Relaxed structures from a DFT study of the I2 stacking fault on (0001) in a random wurtzite Ga0.25Al0.75N alloy

They can include metastable forms and reference structures, such as a clean host or a free molecule. Learned potentials proposed many of the starting structures, and made any amorphous part.

The alloy (54 Al, 18 Ga and 72 N atoms), relaxed in r2SCAN:
144
Lattice="9.3758 -5.4131 0 0 10.8263 0 1.5626 -0.9022 15.1527" pbc="T T T"
Al 7.832 -4.512 0.295
Ga 6.239 -1.81 0.298
Al 9.39 -1.818 0.302
Al 1.558 0.902 0.293
Ga 4.678 0.901 0.29
Al 7.826 0.914 0.29
Al 3.126 3.606 0.302
Ga 6.254 3.621 0.29
Al 9.387 3.62 0.279
Al 1.568 6.318 0.292
Al 4.667 6.305 0.295
Al 3.109 9.013 0.29
N 7.854 -4.518 2.186
N 6.197 -1.786 2.231
N 9.42 -1.831 2.195
N 1.573 0.903 2.197
N 4.679 0.9 2.244
N 7.776 0.934 2.177
N 3.145 3.592 2.201
N 6.254 3.62 2.244
N 9.378 3.664 2.176
N 1.599 6.289 2.185
N 4.646 6.283 2.191
N 3.11 9.015 2.194
Al 9.394 -3.615 2.816
Al 1.564 -0.893 2.807
Al 4.651 -0.902 2.822
Ga 7.82 -0.903 2.814
Al 3.121 1.803 2.818
Al 6.236 1.814 2.809
Ga 9.388 1.819 2.8
Al 1.589 4.497 2.798
Al 4.684 4.503 2.824
Al 7.819 4.526 2.807
Al 3.121 7.216 2.81
Ga 6.244 7.201 2.83
N 9.384 -3.608 4.726
N 1.556 -0.899 4.724
N 4.625 -0.934 4.718
N 3.119 1.796 4.729
N 6.209 1.831 4.699
N 9.421 1.827 4.745
N 1.623 4.477 4.703
N 4.696 4.514 4.735
N 7.813 4.577 4.707
N 3.123 7.211 4.722
N 6.245 -3.604 4.789
N 7.815 -0.947 4.76
Al 9.38 -5.404 5.346
Ga 6.223 -0.004 5.344
Al 1.568 2.696 5.348
Al 4.667 2.712 5.342
Ga 7.811 2.73 5.337
Al 3.139 5.414 5.345
Al 4.671 8.112 5.349
Al 7.823 -2.732 5.364
Al 3.108 0.001 5.35
Ga 9.406 -0.015 5.354
Al 6.247 5.42 5.355
Al 1.585 8.135 5.356
N 4.644 2.685 7.241
N 4.639 8.101 7.246
N 9.378 -5.413 7.256
N 7.857 -2.732 7.263
N 3.116 -0.003 7.258
N 6.206 0.025 7.292
N 9.421 -0.028 7.304
N 1.562 2.699 7.263
N 7.849 2.735 7.282
N 3.13 5.412 7.258
N 6.251 5.462 7.255
N 1.567 8.125 7.268
Al 7.824 -4.518 7.89
Al 3.121 -1.798 7.882
Ga 6.244 -1.82 7.891
Al 9.388 -1.818 7.892
Al 1.561 0.895 7.871
Al 4.658 0.906 7.894
Ga 7.822 0.903 7.908
Al 3.116 3.61 7.867
Ga 6.235 3.617 7.891
Al 9.393 3.621 7.885
Al 1.579 6.322 7.877
Al 4.682 6.32 7.876
N 7.817 -4.511 9.794
N 3.166 -1.786 9.777
N 6.25 -1.799 9.844
N 9.339 -1.788 9.784
N 1.565 0.845 9.763
N 4.686 0.901 9.794
N 3.167 3.585 9.757
N 6.248 3.612 9.842
N 9.336 3.628 9.777
N 1.531 6.299 9.761
N 4.729 6.345 9.768
N 7.804 0.911 9.862
Al 4.692 -2.704 10.409
Al 7.808 -2.71 10.398
Al 3.132 -0.003 10.402
Al 6.241 0.005 10.417
Al 9.37 0.001 10.405
Ga 1.562 2.69 10.393
Al 4.698 2.694 10.404
Al 7.81 2.717 10.421
Ga 3.136 5.416 10.406
Al 6.253 5.42 10.4
Al 9.373 5.411 10.393
Ga 1.562 8.128 10.414
N 9.415 -5.436 12.287
N 7.776 -2.69 12.289
N 3.131 -0.008 12.307
N 6.245 0.004 12.318
N 9.388 0.049 12.297
N 1.567 2.658 12.331
N 4.723 2.677 12.293
N 7.819 2.721 12.322
N 6.202 5.394 12.293
N 4.676 8.118 12.307
N 3.121 5.454 12.353
N 1.569 8.125 12.366
Al 3.133 -1.8 12.93
Al 6.23 -1.799 12.902
Ga 9.373 -1.793 12.934
Al 1.573 0.875 12.93
Al 4.685 0.896 12.918
Al 7.811 0.911 12.9
Ga 3.143 3.603 12.949
Al 6.248 3.605 12.911
Al 9.379 3.61 12.924
Al 1.56 6.329 12.946
Al 4.689 6.329 12.933
Ga 7.81 6.3 12.924
N 3.132 -1.796 14.832
N 6.204 -1.831 14.791
N 1.565 0.901 14.83
N 4.644 0.928 14.814
N 7.847 0.882 14.792
N 6.208 3.623 14.809
N 9.417 3.635 14.814
N 1.571 6.323 14.847
N 4.686 6.317 14.833
N 9.416 -1.788 14.878
N 3.129 3.609 14.895
N 7.812 6.259 14.87

The alloy (54 Al, 18 Ga and 72 N atoms), relaxed in r2SCAN:
144
Lattice="9.3758 -5.4131 0 0 10.8263 0 -1.5626 -0.9022 15.1525" pbc="T T T"
Al 7.831 -4.517 0.298
Al 3.111 -1.811 0.289
Ga 6.245 -1.811 0.301
Al 1.556 0.901 0.288
Ga 4.68 0.902 0.291
Al 7.828 0.911 0.289
Al 0.016 3.594 0.303
Al 3.122 3.612 0.3
Ga 6.254 3.621 0.292
Al 1.565 6.321 0.296
Al 4.668 6.31 0.291
Al 0.008 9.028 0.279
N 7.854 -4.532 2.193
N 3.116 -1.803 2.192
N 6.211 -1.787 2.235
N 1.571 0.9 2.19
N 4.683 0.905 2.249
N 7.779 0.926 2.173
N 0.05 3.576 2.195
N 3.138 3.605 2.198
N 6.247 3.618 2.247
N 1.596 6.297 2.193
N 4.646 6.296 2.183
N -0.005 9.066 2.175
Ga 6.248 -3.629 2.832
Al 1.558 -0.898 2.791
Al 4.662 -0.9 2.816
Ga 7.833 -0.907 2.824
Al 0.016 1.79 2.815
Al 3.116 1.811 2.794
Al 6.245 1.811 2.812
Al 1.582 4.506 2.809
Al 4.679 4.516 2.81
Al 7.815 4.51 2.822
Ga 0.003 7.227 2.822
Al 3.123 7.227 2.809
N 1.504 -0.933 4.695
N 4.68 -0.949 4.709
N -0.003 1.792 4.725
N 3.08 1.835 4.689
N 6.294 1.822 4.702
N 1.572 4.518 4.726
N 7.805 4.509 4.734
N 4.685 4.579 4.709
N 3.12 7.232 4.721
N 6.258 -3.613 4.792
N 7.875 -0.939 4.774
N -0.003 7.209 4.783
Al -0.012 -0.005 5.344
Ga 3.098 -0.001 5.332
Ga 6.263 -0.013 5.349
Al 1.542 2.716 5.337
Ga 4.687 2.728 5.326
Al 3.121 5.436 5.338
Al 1.558 8.117 5.342
Al 4.686 -2.723 5.356
Al 7.826 -2.727 5.371
Al 7.822 2.715 5.363
Al 0.024 5.41 5.368
Al 6.253 5.412 5.362
N 1.52 2.688 7.238
N 3.127 5.471 7.242
N 1.521 8.104 7.241
N 4.726 -2.727 7.256
N 7.818 -2.72 7.281
N -0.005 -0.006 7.255
N 3.082 0.027 7.281
N 6.29 -0.027 7.3
N 4.725 2.735 7.273
N 7.813 2.708 7.273
N 0.011 5.41 7.275
N 6.253 5.408 7.268
Al 7.815 -4.524 7.877
Ga 3.119 -1.814 7.892
Al 6.261 -1.818 7.889
Al 1.534 0.907 7.89
Ga 4.694 0.905 7.907
Al 7.827 0.904 7.878
Al -0.005 3.608 7.876
Ga 3.112 3.624 7.881
Al 6.265 3.618 7.891
Al 1.561 6.325 7.878
Al 4.699 6.313 7.887
Al -0.004 9.025 7.878
N 7.816 -4.571 9.767
N 3.124 -1.797 9.845
N 6.212 -1.788 9.782
N 1.561 0.901 9.791
N 7.78 0.884 9.761
N 0.043 3.584 9.763
N 3.123 3.615 9.836
N 6.208 3.625 9.781
N 1.606 6.347 9.769
N 4.691 6.317 9.792
N 0.041 9.038 9.774
N 4.677 0.911 9.861
Al 4.681 -2.709 10.398
Ga 7.812 -2.724 10.392
Al 0.008 -0.005 10.403
Al 3.115 0.006 10.418
Al 6.242 0.001 10.405
Al 1.574 2.694 10.403
Al 4.682 2.717 10.421
Ga 7.812 2.714 10.413
Ga 0.012 5.417 10.405
Al 3.128 5.421 10.4
Al 6.247 5.41 10.392
Al 1.567 8.124 10.41
N 7.818 -2.756 12.33
N 4.65 -2.69 12.288
N 0.007 -0.008 12.308
N 3.12 0.004 12.319
N 6.262 0.048 12.296
N 1.599 2.677 12.293
N 4.692 2.721 12.322
N 3.078 5.394 12.294
N 6.289 5.389 12.286
N 1.551 8.119 12.308
N 7.82 2.712 12.365
N -0.004 5.455 12.351
Al 7.823 -4.539 12.93
Al 3.106 -1.799 12.903
Ga 6.248 -1.794 12.934
Al 1.56 0.897 12.919
Al 4.686 0.912 12.901
Al 7.81 0.915 12.944
Ga 0.017 3.604 12.947
Al 3.123 3.606 12.913
Al 6.253 3.61 12.923
Al 1.563 6.329 12.933
Ga 4.686 6.3 12.924
Al 0.007 9.025 12.931
N 7.813 -4.514 14.83
N 3.082 -1.831 14.793
N 1.519 0.93 14.817
N 4.724 0.882 14.793
N 7.821 0.908 14.844
N 3.083 3.626 14.809
N 6.291 3.633 14.813
N 1.559 6.319 14.832
N 0.005 9.028 14.833
N 6.293 -1.79 14.877
N 0.002 3.613 14.893
N 4.69 6.259 14.87

The alloy (54 Al, 18 Ga and 72 N atoms), relaxed in r2SCAN:
144
Lattice="9.3758 -5.4131 0 0 10.8263 0 0 1.8044 15.1527" pbc="T T T"
Ga 6.242 -1.805 0.3
Al 1.554 0.901 0.29
Ga 4.677 0.902 0.29
Al 7.829 0.913 0.29
Al 0.012 3.595 0.305
Al 3.119 3.607 0.3
Ga 6.254 3.618 0.291
Al 1.569 6.319 0.294
Al 4.668 6.309 0.289
Al 7.831 6.313 0.294
Al 0.014 9.028 0.278
Al 3.113 9.016 0.294
N 6.204 -1.774 2.232
N 1.563 0.898 2.192
N 4.676 0.907 2.244
N 7.781 0.934 2.176
N 0.038 3.581 2.199
N 3.131 3.593 2.199
N 6.25 3.613 2.249
N 1.607 6.29 2.187
N 4.65 6.29 2.182
N 7.851 6.3 2.187
N 3.121 9.022 2.2
N 0.009 9.064 2.174
Al 4.66 -0.89 2.833
Ga 7.823 -0.897 2.835
Al 0.01 1.794 2.818
Al 3.108 1.802 2.805
Al 6.239 1.806 2.813
Al 1.578 4.5 2.808
Al 4.676 4.506 2.799
Al 7.825 4.512 2.798
Ga 0.019 7.223 2.812
Al 3.13 7.221 2.812
Ga 6.246 7.209 2.819
Al 1.565 9.929 2.804
N 9.368 -3.608 4.73
N 4.676 -0.891 4.738
N 3.063 1.775 4.706
N 6.248 1.755 4.707
N 1.561 4.504 4.721
N 4.646 4.539 4.692
N 7.859 4.529 4.693
N 3.136 7.227 4.726
N 1.558 9.916 4.718
N 7.825 -0.899 4.793
N 0.061 7.184 4.765
N 6.251 7.279 4.769
Al 3.108 -0.006 5.339
Al 1.548 2.707 5.345
Ga 4.662 2.701 5.331
Ga 7.828 2.694 5.346
Al 3.108 5.423 5.336
Ga 6.254 5.422 5.338
Al 0.015 10.833 5.348
Al 7.824 -2.702 5.369
Al 6.247 -0.017 5.358
Al 0.016 5.398 5.37
Al 1.584 8.125 5.354
Al 4.679 8.141 5.354
N 3.076 -0.019 7.237
N 3.084 5.394 7.237
N 7.819 -2.71 7.275
N 6.288 -0.022 7.258
N 1.555 2.703 7.255
N 4.645 2.73 7.281
N 7.852 2.678 7.298
N 0.006 5.402 7.28
N 6.289 5.434 7.283
N 1.571 8.12 7.264
N 4.687 8.176 7.254
N 0.001 10.826 7.261
Al 6.262 -1.808 7.891
Al 1.556 0.906 7.875
Ga 4.678 0.888 7.889
Al 7.824 0.888 7.888
Al 0.003 3.599 7.88
Al 3.097 3.614 7.889
Ga 6.257 3.606 7.911
Al 1.559 6.318 7.872
Ga 4.676 6.327 7.885
Al 7.83 6.323 7.889
Al 0.013 9.025 7.874
Al 3.12 9.03 7.879
N 6.254 -1.802 9.795
N 1.602 0.919 9.772
N 4.686 0.91 9.843
N 7.775 0.919 9.782
N 0.004 3.551 9.769
N 3.124 3.608 9.79
N 9.343 3.591 9.758
N 1.606 6.293 9.761
N 4.686 6.321 9.839
N 7.773 6.332 9.78
N 3.167 9.054 9.77
N 6.24 3.616 9.864
Al 7.811 -2.709 10.393
Al 3.129 0.005 10.409
Al 6.244 -0.001 10.398
Al 1.571 2.703 10.402
Al 4.677 2.712 10.418
Al 7.806 2.708 10.405
Ga 0 5.398 10.392
Al 3.137 5.401 10.403
Al 6.246 5.423 10.422
Ga 1.574 8.125 10.406
Al 4.69 8.128 10.401
Ga -0.001 10.833 10.414
N 7.852 -2.731 12.287
N 3.114 -0.001 12.307
N 6.213 0.018 12.288
N 1.569 2.698 12.307
N 4.682 2.711 12.318
N 7.825 2.756 12.296
N 0.005 5.365 12.329
N 3.161 5.384 12.293
N 6.256 5.427 12.323
N 4.64 8.1 12.295
N 1.559 8.161 12.352
N 0.007 10.831 12.366
Ga 6.249 -1.818 12.924
Al 1.571 0.905 12.931
Al 4.667 0.908 12.902
Ga 7.811 0.914 12.934
Al 0.01 3.582 12.929
Al 3.122 3.603 12.919
Al 6.248 3.617 12.9
Al 9.373 3.621 12.946
Ga 1.579 6.31 12.948
Al 4.685 6.311 12.913
Al 7.817 6.316 12.924
Al 3.126 9.037 12.933
N 1.57 0.908 14.833
N 4.643 0.877 14.791
N 0 3.608 14.829
N 3.079 3.634 14.815
N 6.286 3.588 14.792
N 4.644 6.329 14.812
N 7.855 6.339 14.816
N 0.01 9.027 14.845
N 3.123 9.027 14.832
N 7.854 0.919 14.876
N 1.563 6.317 14.894
N 6.251 8.969 14.87

The alloy (54 Al, 18 Ga and 72 N atoms), relaxed in r2SCAN:
144
Lattice="9.3758 -5.4131 0 0 10.8263 0 -1.5626 0.9022 15.1521" pbc="T T T"
Al 7.832 -4.514 0.296
Ga 6.242 -1.811 0.299
Al 1.556 0.902 0.293
Ga 4.677 0.9 0.296
Al 7.829 0.913 0.29
Al 0.013 3.596 0.303
Al 3.12 3.61 0.304
Ga 6.254 3.623 0.296
Al 1.566 6.32 0.294
Al 4.667 6.307 0.294
Al 0.014 9.032 0.279
Al 3.111 9.014 0.294
N 7.854 -4.525 2.187
N 6.205 -1.79 2.23
N 1.57 0.902 2.196
N 7.78 0.931 2.175
N 0.039 3.582 2.196
N 3.131 3.599 2.203
N 1.596 6.295 2.188
N 4.647 6.287 2.187
N 3.118 9.017 2.199
N 0.01 9.074 2.174
N 4.679 0.901 2.253
N 6.251 3.622 2.253
Al 1.57 -0.893 2.807
Al 4.664 -0.905 2.827
Ga 7.819 -0.902 2.827
Al 0.014 1.797 2.815
Al 3.115 1.808 2.81
Al 6.243 1.812 2.809
Al 1.573 4.506 2.807
Al 4.674 4.507 2.817
Al 7.828 4.519 2.811
Ga 0.008 7.235 2.812
Al 3.124 7.216 2.811
Ga 6.247 7.197 2.83
N 4.684 -0.959 4.717
N 1.575 -0.897 4.716
N 0 1.806 4.715
N 3.079 1.826 4.705
N 6.256 1.807 4.689
N 1.55 4.517 4.712
N 4.641 4.537 4.713
N 7.866 4.542 4.704
N 3.125 7.211 4.712
N 7.814 -0.949 4.77
N 0.04 7.249 4.755
N 6.254 7.203 4.78
Al 7.828 -4.505 5.34
Al 1.551 0.902 5.32
Ga 4.673 0.892 5.329
Al 0.013 3.597 5.338
Al 3.105 3.613 5.317
Ga 6.257 3.636 5.332
Al 1.572 6.312 5.324
Al 4.679 6.321 5.335
Al 0.018 9.042 5.341
Al 3.118 9.004 5.323
Al 6.243 -1.82 5.356
Ga 7.825 0.9 5.367
N 7.819 -4.511 7.248
N 1.519 0.919 7.225
N -0.003 3.606 7.249
N 3.082 3.584 7.216
N 1.519 6.337 7.227
N 4.723 6.339 7.236
N 3.124 8.968 7.227
N 6.254 -1.803 7.266
N 4.724 0.877 7.273
N 7.813 0.902 7.322
N 6.292 3.642 7.285
N 0.001 9.03 7.252
Al 4.694 -2.704 7.875
Al 7.817 -2.715 7.859
Ga 3.107 -0.013 7.875
Al 6.261 -0.012 7.891
Al 1.544 2.7 7.871
Ga 4.69 2.716 7.889
Al 7.825 2.711 7.874
Al 0.004 5.403 7.864
Ga 3.121 5.422 7.869
Al 6.259 5.434 7.872
Al 1.555 8.121 7.858
Al -0.007 10.827 7.866
N 7.818 -2.768 9.758
N 4.688 -2.7 9.788
N 0.042 0.016 9.769
N 3.12 0.007 9.839
N 6.209 0.019 9.787
N 1.568 2.699 9.781
N 7.777 2.687 9.761
N 0.052 5.38 9.758
N 3.128 5.417 9.832
N 6.203 5.438 9.771
N 1.607 8.149 9.758
N 4.676 2.718 9.854
Al 6.246 -3.607 10.397
Al 1.566 -0.901 10.412
Al 4.678 -0.903 10.406
Ga 7.814 -0.921 10.39
Al 0.011 1.799 10.404
Al 3.118 1.808 10.423
Al 6.24 1.808 10.413
Al 1.581 4.492 10.406
Al 4.684 4.522 10.426
Ga 7.808 4.522 10.407
Ga 0.013 7.217 10.4
Al 3.128 7.224 10.403
N 6.289 -3.631 12.289
N 7.818 -0.951 12.328
N 4.648 -0.885 12.293
N 0.008 1.797 12.308
N 3.121 1.808 12.323
N 6.259 1.855 12.302
N 1.6 4.479 12.295
N 4.693 4.525 12.326
N 3.076 7.196 12.295
N -0.005 7.258 12.349
N 1.55 9.922 12.309
N 7.819 4.519 12.362
Al 7.824 -2.732 12.93
Al 0.007 0.003 12.93
Al 3.103 0.005 12.907
Ga 6.248 0.011 12.933
Al 1.561 2.7 12.923
Al 4.684 2.717 12.907
Al 7.811 2.721 12.942
Ga 0.017 5.408 12.946
Al 3.123 5.409 12.916
Al 6.255 5.415 12.924
Al 1.561 8.132 12.934
Ga 4.684 8.104 12.925
N 7.815 -2.708 14.83
N 0.008 0.008 14.832
N 3.08 -0.026 14.795
N 1.519 2.733 14.82
N 4.721 2.688 14.799
N 7.822 2.714 14.843
N 3.081 5.427 14.813
N 6.293 5.438 14.816
N 1.56 8.123 14.834
N 6.291 0.016 14.876
N 0.001 5.416 14.893
N 4.688 8.062 14.87

The alloy (54 Al, 18 Ga and 72 N atoms), relaxed in r2SCAN:
144
Lattice="9.3758 -5.4131 0 0 10.8263 0 0 -1.8044 15.1521" pbc="T T T"
Al 7.832 -4.514 0.296
Al 3.111 -1.812 0.294
Ga 6.242 -1.811 0.301
Al 1.556 0.902 0.292
Ga 4.677 0.901 0.296
Al 7.829 0.913 0.291
Al 0.013 3.595 0.305
Al 3.119 3.61 0.302
Ga 6.255 3.622 0.295
Al 1.567 6.32 0.294
Al 4.667 6.307 0.293
Al 0.013 9.031 0.279
N 7.855 -4.525 2.188
N 3.117 -1.809 2.199
N 6.205 -1.79 2.232
N 1.569 0.903 2.195
N 7.781 0.933 2.177
N 0.04 3.581 2.197
N 3.13 3.599 2.201
N 1.599 6.295 2.188
N 4.646 6.287 2.186
N 0.009 9.074 2.173
N 4.677 0.902 2.254
N 6.252 3.62 2.253
Ga 6.246 -3.633 2.829
Al 1.568 -0.891 2.804
Al 4.662 -0.904 2.826
Ga 7.821 -0.901 2.823
Al 0.014 1.796 2.818
Al 3.113 1.81 2.811
Al 6.241 1.811 2.812
Al 1.574 4.507 2.807
Al 4.674 4.506 2.813
Al 7.828 4.519 2.812
Ga 0.012 7.235 2.812
Al 3.125 7.218 2.814
N 4.681 -0.958 4.716
N 1.57 -0.893 4.709
N 0 1.805 4.721
N 3.074 1.832 4.706
N 6.251 1.804 4.694
N 1.55 4.521 4.711
N 4.642 4.532 4.705
N 7.865 4.542 4.706
N 3.128 7.216 4.719
N 6.251 -3.629 4.779
N 7.817 -0.945 4.765
N 0.049 7.248 4.755
Al 7.827 -4.505 5.346
Al 3.112 -1.813 5.322
Al 6.246 -1.821 5.335
Al 1.552 0.9 5.328
Ga 4.663 0.891 5.332
Al 0.013 3.599 5.336
Al 3.105 3.62 5.32
Ga 6.256 3.634 5.334
Al 1.579 6.312 5.335
Al 4.678 6.312 5.335
Al 0.018 9.04 5.338
Ga 7.829 0.904 5.359
N 3.078 -1.787 7.226
N 6.287 -1.826 7.228
N 1.552 0.898 7.241
N 0.007 3.604 7.247
N 3.081 3.634 7.223
N 1.567 6.314 7.249
N 4.689 6.264 7.236
N 0.003 9.022 7.246
N 7.824 -4.511 7.258
N 4.642 0.879 7.279
N 7.855 0.931 7.305
N 6.291 3.636 7.287
Al 1.561 2.698 7.849
Ga 4.676 -2.712 7.869
Al 7.828 -2.71 7.864
Al 0.002 -0.01 7.86
Al 3.093 -0.01 7.88
Ga 6.256 -0.001 7.9
Ga 4.678 2.724 7.884
Al 7.828 2.722 7.886
Al 0.017 5.402 7.863
Al 3.122 5.415 7.862
Al 6.262 5.427 7.883
Al 1.554 8.114 7.861
N 1.611 2.674 9.746
N 4.685 -2.694 9.834
N 7.774 -2.683 9.767
N 0.003 -0.063 9.758
N 3.123 -0.008 9.789
N 9.342 -0.028 9.753
N 4.687 2.715 9.845
N 7.768 2.729 9.782
N 3.172 5.443 9.761
N 6.254 5.426 9.795
N 1.603 8.133 9.765
N 6.239 0.008 9.862
Al 6.244 -3.603 10.402
Ga 9.374 -3.626 10.382
Al 1.569 -0.911 10.407
Al 4.677 -0.897 10.426
Al 7.804 -0.901 10.412
Al 3.139 1.787 10.407
Al 6.245 1.815 10.43
Ga 9.373 1.807 10.406
Ga 1.578 4.509 10.398
Al 4.693 4.521 10.409
Al 7.809 4.513 10.401
Al 3.131 7.221 10.409
N 6.213 -3.589 12.291
N 1.568 -0.912 12.31
N 4.682 -0.899 12.325
N 7.824 -0.854 12.301
N 0.004 1.756 12.323
N 3.16 1.773 12.296
N 6.256 1.817 12.329
N 4.64 4.492 12.3
N 7.852 4.488 12.292
N 1.559 4.55 12.347
N 3.115 7.216 12.307
N 0.007 7.221 12.362
Al 4.667 -2.701 12.907
Ga 7.812 -2.696 12.935
Al 0.01 -0.025 12.93
Al 3.122 -0.007 12.922
Al 6.248 0.009 12.907
Al 9.375 0.012 12.943
Ga 1.578 2.701 12.945
Al 4.685 2.702 12.915
Al 7.818 2.707 12.924
Al 3.124 5.426 12.933
Ga 6.248 5.4 12.926
Al 1.57 8.121 12.93
N 4.643 -2.733 14.796
N 0.001 0 14.83
N 3.081 0.027 14.819
N 6.285 -0.02 14.799
N 4.644 2.721 14.813
N 7.856 2.731 14.815
N 0.01 5.42 14.844
N 3.122 5.417 14.833
N 1.571 8.127 14.832
N 7.854 -2.691 14.878
N 1.563 2.71 14.892
N 6.251 5.357 14.871

The alloy (54 Al, 18 Ga and 72 N atoms), relaxed in r2SCAN:
144
Lattice="9.3758 -5.4131 0 0 10.8263 0 1.5626 0.9022 15.1524" pbc="T T T"
Ga 6.242 -1.811 0.299
Al 9.389 -1.818 0.304
Al 1.556 0.902 0.291
Ga 4.677 0.901 0.295
Al 7.829 0.912 0.291
Al 3.119 3.61 0.302
Ga 6.254 3.622 0.296
Al 9.389 3.618 0.281
Al 1.566 6.32 0.295
Al 4.666 6.307 0.293
Al 7.832 6.312 0.298
Al 3.111 9.014 0.292
N 6.204 -1.79 2.231
N 9.417 -1.832 2.196
N 1.571 0.903 2.193
N 7.781 0.93 2.177
N 3.13 3.6 2.2
N 9.384 3.661 2.176
N 1.597 6.294 2.189
N 4.644 6.288 2.186
N 7.855 6.301 2.19
N 3.119 9.019 2.196
N 4.677 0.901 2.252
N 6.25 3.62 2.254
Al 9.392 -3.617 2.816
Al 4.663 -0.903 2.829
Ga 7.82 -0.905 2.824
Al 3.114 1.811 2.811
Al 6.24 1.809 2.809
Ga 9.387 1.821 2.812
Al 1.575 4.505 2.81
Al 4.671 4.508 2.814
Al 7.825 4.518 2.813
Al 3.122 7.22 2.811
Ga 6.245 7.194 2.828
Al 1.571 9.935 2.803
N 9.381 -3.608 4.717
N 4.684 -0.955 4.721
N 3.076 1.833 4.704
N 6.252 1.799 4.689
N 1.552 4.517 4.717
N 4.637 4.539 4.708
N 7.858 4.539 4.71
N 3.12 7.221 4.713
N 1.576 9.933 4.708
N 7.816 -0.956 4.767
N 9.421 1.835 4.757
N 6.249 7.196 4.777
Al 6.245 -1.826 5.345
Al 9.391 -1.817 5.342
Al 1.556 0.9 5.326
Ga 4.665 0.896 5.338
Al 3.108 3.616 5.33
Ga 6.246 3.628 5.328
Al 9.396 3.631 5.33
Al 1.576 6.31 5.333
Al 4.669 6.323 5.332
Al 7.829 6.324 5.334
Al 3.116 9.014 5.33
Ga 7.828 0.896 5.352
N 6.253 -1.852 7.244
N 1.567 0.896 7.238
N 3.118 3.607 7.242
N 9.418 3.642 7.232
N 1.567 6.309 7.245
N 4.638 6.344 7.232
N 7.858 6.341 7.235
N 3.122 9.025 7.245
N 9.391 -1.809 7.256
N 4.645 0.922 7.289
N 7.853 0.88 7.291
N 6.209 3.593 7.276
Al 1.567 8.113 7.848
Al 7.828 -2.701 7.874
Al 3.11 -0.008 7.871
Ga 6.241 -0.011 7.896
Al 9.4 -0.013 7.877
Al 1.569 2.691 7.856
Al 4.662 2.71 7.89
Ga 7.828 2.721 7.896
Al 3.121 5.406 7.853
Ga 6.247 5.441 7.876
Al 9.386 5.424 7.864
Al 4.679 8.127 7.862
N 3.172 5.381 9.748
N 1.521 8.093 9.741
N 7.817 -2.699 9.788
N 3.161 0.011 9.773
N 9.341 0.016 9.777
N 1.568 2.64 9.755
N 4.688 2.703 9.796
N 6.252 5.425 9.839
N 9.327 5.432 9.764
N 4.73 8.152 9.762
N 6.248 0.009 9.855
N 7.804 2.72 9.859
Al 9.372 -3.612 10.394
Al 4.69 -0.899 10.417
Al 7.809 -0.902 10.406
Al 3.134 1.795 10.409
Al 6.243 1.812 10.428
Al 9.366 1.804 10.411
Ga 1.564 4.488 10.387
Al 4.703 4.499 10.408
Al 7.807 4.524 10.428
Ga 3.134 7.218 10.393
Al 6.254 7.23 10.406
Ga 1.554 9.926 10.403
N 9.416 -3.634 12.287
N 4.676 -0.904 12.313
N 7.778 -0.886 12.294
N 3.132 1.795 12.311
N 6.248 1.81 12.327
N 9.387 1.853 12.3
N 1.568 4.461 12.326
N 4.725 4.483 12.296
N 7.819 4.526 12.327
N 6.203 7.2 12.298
N 3.119 7.259 12.344
N 1.568 9.928 12.359
Ga 7.812 -2.722 12.926
Al 3.131 0.002 12.931
Al 6.231 0.006 12.905
Ga 9.376 0.01 12.935
Al 1.573 2.68 12.93
Al 4.686 2.702 12.921
Al 7.812 2.717 12.907
Ga 3.141 5.409 12.945
Al 6.248 5.411 12.916
Al 9.381 5.413 12.925
Al 1.561 8.133 12.944
Al 4.686 8.133 12.933
N 3.132 0.007 14.833
N 6.206 -0.026 14.794
N 1.563 2.706 14.83
N 4.644 2.734 14.818
N 7.848 2.687 14.8
N 6.207 5.428 14.813
N 9.418 5.437 14.816
N 1.572 8.127 14.845
N 4.684 8.122 14.833
N 9.416 0.016 14.878
N 3.125 5.417 14.891
N 7.814 8.062 14.872
